Relaxed point defects in GaAlN2 (Pmc21)

Each is one defect in a periodic cell, named by the atoms that it adds and removes. Nearby atoms may have rearranged, and its site needn't be the most stable one. Unless it was free, the lattice is the bulk crystal's, which may come from another functional.

C in place of one N atom (Al16CGa16N31, charge +1, atomic moments summing to 1.4 μB), relaxed in r2SCAN:
64
Lattice="-6.2897 5.4381 5.0925 -6.2897 5.4381 -5.0925 -6.2897 -5.4381 5.0925" pbc="T T T"
N -7.861 3.583 -3.206
N -4.716 3.584 -3.199
Ga -9.421 4.526 -2.552
Ga -6.285 4.522 -2.553
N -4.716 1.847 -0.66
N -11.006 1.859 -0.656
N -7.858 1.854 -0.656
N -11.004 7.296 -0.66
N -9.426 4.497 -0.597
N -6.29 4.473 -0.585
Ga -9.431 0.911 -0.021
Ga -6.291 0.931 0.004
Ga -3.14 0.932 0.004
Al -11.005 3.637 -0.034
Al -7.871 3.613 0.002
Al -4.715 3.606 0.002
Ga -12.571 6.346 0.004
Ga -9.438 6.345 0.005
Al -11.005 9.06 0.008
N -11.005 3.632 1.841
N -7.859 -1.855 1.886
N -4.715 -1.856 1.876
N -14.148 3.583 1.888
N -7.863 3.582 1.888
N -4.715 3.582 1.888
N -12.58 0.944 1.952
N -9.429 0.944 1.951
N -6.289 0.946 1.963
N -3.141 0.947 1.963
N -12.579 6.391 1.957
N -9.431 6.392 1.957
Al -11.005 1.867 2.415
Ga -9.435 -0.917 2.538
Ga -6.299 -0.914 2.54
Al -14.144 1.818 2.537
Al -7.865 1.817 2.537
Al -4.716 1.816 2.539
Ga -12.58 4.532 2.528
Ga -9.43 4.533 2.528
Al -11.005 7.258 2.542
Ga -15.723 4.504 2.559
Ga -6.288 4.503 2.561
Al -14.14 7.262 2.552
N -7.862 -3.583 4.437
C -11.006 1.799 4.41
N -14.134 1.852 4.435
N -7.876 1.853 4.436
N -9.431 -0.963 4.506
N -6.294 -0.94 4.496
N -15.723 4.485 4.515
N -12.588 4.503 4.494
N -9.422 4.504 4.495
N -6.286 4.485 4.516
Ga -6.29 -4.527 5.073
Al -7.849 -1.824 5.094
Al -14.151 3.625 5.095
Al -7.859 3.626 5.096
Al -11.005 3.733 5.098
Ga -12.623 0.853 5.161
Ga -9.387 0.853 5.161
N -12.588 0.933 7.092
N -9.422 0.935 7.091
Al -14.16 1.824 7.645
Al -11.006 1.813 7.641

C in place of one N atom (Al16CGa16N31, charge +3), loosely relaxed in r2SCAN:
64
Lattice="-6.2897 5.4381 5.0925 -6.2897 5.4381 -5.0925 -6.2897 -5.4381 5.0925" pbc="T T T"
N -7.834 3.622 -3.198
N -4.73 3.63 -3.179
Ga -9.412 4.532 -2.551
Ga -6.285 4.436 -2.404
N -7.85 1.835 -0.689
N -4.701 1.842 -0.651
N -11.039 7.305 -0.652
N -10.97 1.878 -0.624
N -9.432 4.501 -0.613
N -6.334 4.405 -0.482
Ga -9.368 0.867 -0.068
Al -11.014 3.703 -0.073
Ga -6.279 0.931 -0.008
Ga -3.14 0.928 0.025
Al -7.915 3.572 0.019
Al -4.727 3.587 0.032
Ga -9.512 6.34 0.034
Ga -12.569 6.354 0.002
Al -11.008 9.06 0.018
N -4.703 -1.873 1.842
N -10.962 3.741 1.793
N -7.86 -1.83 1.896
N -9.307 0.927 1.887
N -6.235 0.94 1.947
N -14.115 3.559 1.898
N -7.877 3.575 1.904
N -4.689 3.568 1.903
N -3.077 0.948 1.979
N -12.578 6.401 1.952
N -9.443 6.419 1.977
Al -10.731 1.999 2.145
Ga -9.427 -0.902 2.533
Ga -6.294 -0.906 2.525
Al -7.791 1.811 2.528
Ga -6.277 4.445 2.528
Ga -15.713 4.494 2.55
Ga -12.567 4.549 2.52
Ga -9.397 4.589 2.546
Al -14.124 7.275 2.533
Al -4.682 1.806 2.555
Al -11.011 7.267 2.556
N -12.263 1.132 2.693
Al -14.191 1.865 2.691
C -11.62 1.555 3.852
N -7.878 -3.575 4.436
N -7.878 1.873 4.422
N -9.456 -0.957 4.501
N -6.313 -0.932 4.477
N -14.253 1.852 4.546
N -15.733 4.477 4.494
N -12.595 4.468 4.479
N -9.425 4.494 4.502
N -6.289 4.477 4.515
Ga -6.284 -4.533 4.639
Al -7.842 -1.829 5.102
Ga -9.24 0.795 5.138
Al -14.174 3.624 5.117
Al -7.862 3.634 5.105
Al -11.012 3.783 5.092
Ga -12.778 0.793 5.245
N -9.426 0.948 7.031
N -12.584 0.934 7.169
Al -10.975 1.831 7.617
Al -14.195 1.864 7.622

C in place of one N atom (Al16CGa16N31, atomic moments summing to 0.6 μB), loosely relaxed in r2SCAN:
64
Lattice="-6.2897 5.4381 5.0925 -6.2897 5.4381 -5.0925 -6.2897 -5.4381 5.0925" pbc="T T T"
N -7.847 3.596 -3.201
N -4.691 3.557 -3.202
Ga -9.425 4.533 -2.547
Ga -6.243 4.501 -2.506
N -10.981 1.878 -0.694
N -7.855 1.861 -0.66
N -4.714 1.857 -0.652
N -11.01 7.299 -0.654
N -9.427 4.501 -0.582
N -6.284 4.48 -0.545
Ga -9.431 0.928 -0.011
Ga -6.286 0.922 0.001
Ga -3.134 0.926 0.001
Al -11.001 3.627 -0.014
Al -7.862 3.621 0.006
Al -4.71 3.62 0.013
Ga -12.577 6.359 0.006
Ga -9.444 6.359 0.01
Al -11.005 9.066 0.003
N -7.852 -1.844 1.893
N -4.711 -1.839 1.879
C -12.645 0.908 1.938
N -14.173 3.62 1.891
N -11.011 3.579 1.882
N -7.864 3.585 1.894
N -4.715 3.591 1.898
N -9.409 0.944 1.955
N -6.288 0.951 1.965
N -3.166 0.953 1.964
N -12.574 6.388 1.968
N -9.432 6.374 1.97
Ga -9.427 -0.919 2.547
Ga -6.283 -0.91 2.549
Al -10.948 1.826 2.548
Ga -12.586 4.526 2.544
Ga -6.288 4.534 2.539
Al -14.143 7.264 2.546
Al -7.847 1.826 2.55
Al -4.727 1.829 2.552
Al -14.21 1.87 2.579
Ga -9.429 4.522 2.553
Al -10.997 7.246 2.553
N -7.866 -3.567 4.416
N -11.01 1.859 4.427
N -7.858 1.863 4.438
N -9.437 -0.938 4.51
N -6.287 -0.94 4.513
N -14.174 1.878 4.466
N -15.726 4.506 4.514
N -12.579 4.498 4.507
N -9.431 4.497 4.513
N -6.284 4.5 4.498
Ga -6.263 -4.489 5.066
Al -7.863 -1.81 5.091
Ga -12.593 0.919 5.079
Ga -9.429 0.919 5.088
Al -14.154 3.639 5.103
Al -11.008 3.632 5.087
Al -7.852 3.634 5.091
N -12.575 0.956 7.047
N -9.428 0.965 7.045
Ga -9.446 -0.89 7.645
Al -14.149 1.823 7.626
Al -11.001 1.833 7.615

C in place of one N atom (Al16CGa16N31, charge +2, atomic moments summing to 0.6 μB), loosely relaxed in r2SCAN:
64
Lattice="-6.2897 5.4381 5.0925 -6.2897 5.4381 -5.0925 -6.2897 -5.4381 5.0925" pbc="T T T"
N -7.804 3.65 -3.192
N -4.723 3.623 -3.183
Ga -6.241 4.517 -2.393
N -7.855 1.837 -0.705
N -4.705 1.833 -0.653
N -11.048 7.298 -0.652
N -10.973 1.878 -0.635
N -9.438 4.496 -0.619
N -6.327 4.409 -0.462
Ga -9.374 0.874 -0.07
Al -11.016 3.692 -0.064
Ga -6.282 0.92 -0.014
Ga -3.145 0.908 0.031
Al -7.913 3.572 0.003
Al -4.72 3.579 0.026
Ga -9.514 6.338 0.027
Al -11.013 9.056 0.015
N -4.705 -1.871 1.82
N -10.963 3.718 1.804
N -7.856 -1.829 1.893
N -9.305 0.923 1.879
N -6.227 0.946 1.948
N -14.114 3.564 1.902
N -7.879 3.567 1.893
N -4.681 3.563 1.899
N -12.583 6.401 1.944
N -3.04 0.959 1.991
N -9.453 6.409 1.976
Al -10.743 1.974 2.199
Ga -9.425 -0.909 2.538
Ga -6.283 -0.909 2.516
Ga -3.121 -0.906 2.525
Al -7.792 1.807 2.534
Ga -6.277 4.427 2.513
Ga -12.569 4.551 2.523
Al -14.132 7.284 2.506
Al -4.661 1.805 2.557
Ga -9.399 4.578 2.551
Al -11.02 7.268 2.552
Al -14.107 1.867 2.714
N -12.232 1.144 2.807
C -11.428 1.62 4.049
N -7.893 -3.572 4.434
N -7.907 1.865 4.424
N -9.453 -0.973 4.498
N -6.313 -0.94 4.476
N -15.742 4.481 4.483
N -12.612 4.486 4.479
N -9.446 4.474 4.505
N -6.294 4.468 4.502
Ga -6.294 -4.535 4.576
N -14.248 1.851 4.573
Ga -9.436 0.859 5.029
Al -11.049 3.654 5.022
Al -7.855 -1.82 5.105
Ga -6.315 0.915 5.085
Al -14.18 3.63 5.113
Al -7.869 3.628 5.105
Ga -12.751 0.81 5.253
N -9.437 0.961 6.992
N -12.592 0.93 7.207
Ga -9.418 -0.922 7.619
Al -10.969 1.839 7.609
Al -14.21 1.865 7.62

C in place of one N atom (Al40CGa40N79, charge -1), relaxed in r2SCAN:
160
Lattice="12.5794 0 0 6.2897 5.4381 -10.1851 6.2897 10.8762 5.0925" pbc="T T T"
N 11.013 9.026 -8.297
N 14.145 9.026 -8.297
N 17.273 9.042 -8.293
N 20.465 9.042 -8.294
N 9.467 6.389 -8.221
N 12.58 6.382 -8.224
N 15.692 6.388 -8.22
C 18.87 6.368 -8.216
Ga 6.291 4.544 -7.644
Ga 9.417 4.527 -7.65
Ga 12.58 4.521 -7.645
Ga 15.742 4.527 -7.648
Al 7.87 7.253 -7.634
Al 11.016 7.256 -7.641
Al 14.144 7.256 -7.64
Al 17.29 7.253 -7.634
Ga 18.869 9.938 -7.645
Ga 9.441 9.968 -7.638
Ga 12.579 9.965 -7.639
Ga 15.718 9.968 -7.638
N 11.007 12.726 -5.755
N 14.152 12.725 -5.755
N 17.296 12.728 -5.751
N 20.442 12.728 -5.751
N 9.432 4.489 -5.679
N 12.579 4.49 -5.681
N 15.725 4.489 -5.678
N 7.886 7.301 -5.724
N 11.013 7.291 -5.748
N 14.145 7.291 -5.748
N 17.273 7.301 -5.724
N 9.44 9.933 -5.672
N 12.579 9.93 -5.675
N 15.719 9.933 -5.672
N 18.869 9.925 -5.674
N 6.289 4.464 -5.648
Al 4.719 3.613 -5.095
Al 7.86 3.613 -5.094
Al 11.004 3.62 -5.104
Al 14.153 3.62 -5.103
Ga 6.29 6.348 -5.137
Ga 12.579 6.349 -5.091
Ga 9.438 6.35 -5.09
Ga 15.72 6.35 -5.09
Al 7.866 9.057 -5.091
Al 11.008 9.055 -5.094
Al 14.15 9.055 -5.094
Al 17.292 9.057 -5.091
Ga 12.579 11.792 -5.092
Ga 15.721 11.792 -5.091
Ga 18.869 11.786 -5.098
Ga 22.018 11.792 -5.091
Al 14.14 14.498 -5.09
Al 17.291 14.497 -5.095
Al 20.445 14.497 -5.095
Al 23.597 14.498 -5.089
N 4.712 3.578 -3.201
N 7.866 3.577 -3.201
N 11.007 3.585 -3.215
N 14.15 3.585 -3.215
N 7.862 9.022 -3.2
N 11.007 9.014 -3.203
N 14.152 9.015 -3.203
N 17.298 9.022 -3.2
N 10.996 14.424 -3.206
N 14.163 14.424 -3.207
N 17.296 14.459 -3.207
N 20.443 14.459 -3.207
N 6.29 6.38 -3.144
N 9.438 6.378 -3.124
N 12.58 6.379 -3.127
N 15.721 6.379 -3.124
N 9.431 11.809 -3.128
N 12.579 11.808 -3.129
N 15.728 11.809 -3.129
N 18.869 11.82 -3.133
Al 11.006 1.816 -2.557
Al 14.151 1.816 -2.558
Ga 6.289 4.522 -2.559
Al 7.858 7.248 -2.559
Al 17.302 7.248 -2.56
Al 17.295 12.694 -2.554
Al 20.443 12.694 -2.554
Al 4.715 1.814 -2.546
Al 7.864 1.814 -2.546
Ga 9.436 4.516 -2.544
Ga 12.578 4.514 -2.546
Ga 15.721 4.517 -2.545
Al 11.007 7.248 -2.546
Al 14.152 7.249 -2.547
Ga 9.435 9.953 -2.546
Ga 12.58 9.953 -2.546
Ga 15.725 9.953 -2.546
Ga 18.87 9.958 -2.548
Al 11.005 12.684 -2.548
Al 14.153 12.684 -2.548
N 1.582 1.86 -0.69
N 4.717 1.851 -0.659
N 7.861 1.851 -0.659
N 10.996 1.86 -0.689
N 7.863 7.289 -0.664
N 11.009 7.287 -0.656
N 14.151 7.287 -0.656
N 17.298 7.289 -0.664
N 11.004 12.718 -0.656
N 14.152 12.718 -0.657
N 17.294 12.727 -0.665
N 20.441 12.727 -0.665
N 6.289 4.491 -0.588
N 9.433 4.491 -0.583
N 12.579 4.485 -0.582
N 15.725 4.491 -0.583
N 9.436 9.923 -0.585
N 12.579 9.922 -0.582
N 15.723 9.923 -0.585
N 18.869 9.928 -0.587
Ga 3.13 0.923 0.005
Ga 6.29 0.917 -0.001
Ga 9.449 0.921 0.006
Ga 12.58 0.913 0.044
Al 4.718 3.617 -0.005
Al 7.862 3.617 -0.005
Al 11.005 3.605 0.002
Al 14.153 3.605 0.001
Ga 9.434 6.349 -0.001
Ga 12.581 6.342 0.004
Ga 15.728 6.349 -0.001
Ga 6.291 6.35 -0.006
Al 7.862 9.054 -0.007
Al 11.007 9.052 -0.001
Al 14.152 9.052 -0.001
Al 17.297 9.054 -0.008
Ga 9.432 11.785 -0.002
Ga 12.579 11.787 0.001
Ga 15.724 11.785 -0.002
Ga 18.867 11.791 -0.007
N 7.865 9.019 1.878
N 11.008 9.019 1.888
N 14.151 9.019 1.888
N 17.294 9.019 1.878
N 18.868 11.82 1.947
N 6.291 6.387 1.959
N 9.432 6.391 1.962
N 12.58 6.378 1.966
N 15.729 6.391 1.961
N 9.437 11.816 1.956
N 12.579 11.817 1.964
N 15.722 11.815 1.955
Al 4.719 7.26 2.542
Al 7.862 7.26 2.542
Al 11.009 7.252 2.544
Al 14.152 7.252 2.543
Ga 6.29 9.959 2.541
Ga 9.432 9.958 2.549
Ga 12.58 9.957 2.549
Ga 15.727 9.958 2.549
N 6.289 9.913 4.475
N 9.43 9.929 4.509
N 12.579 9.927 4.511
N 15.727 9.929 4.509
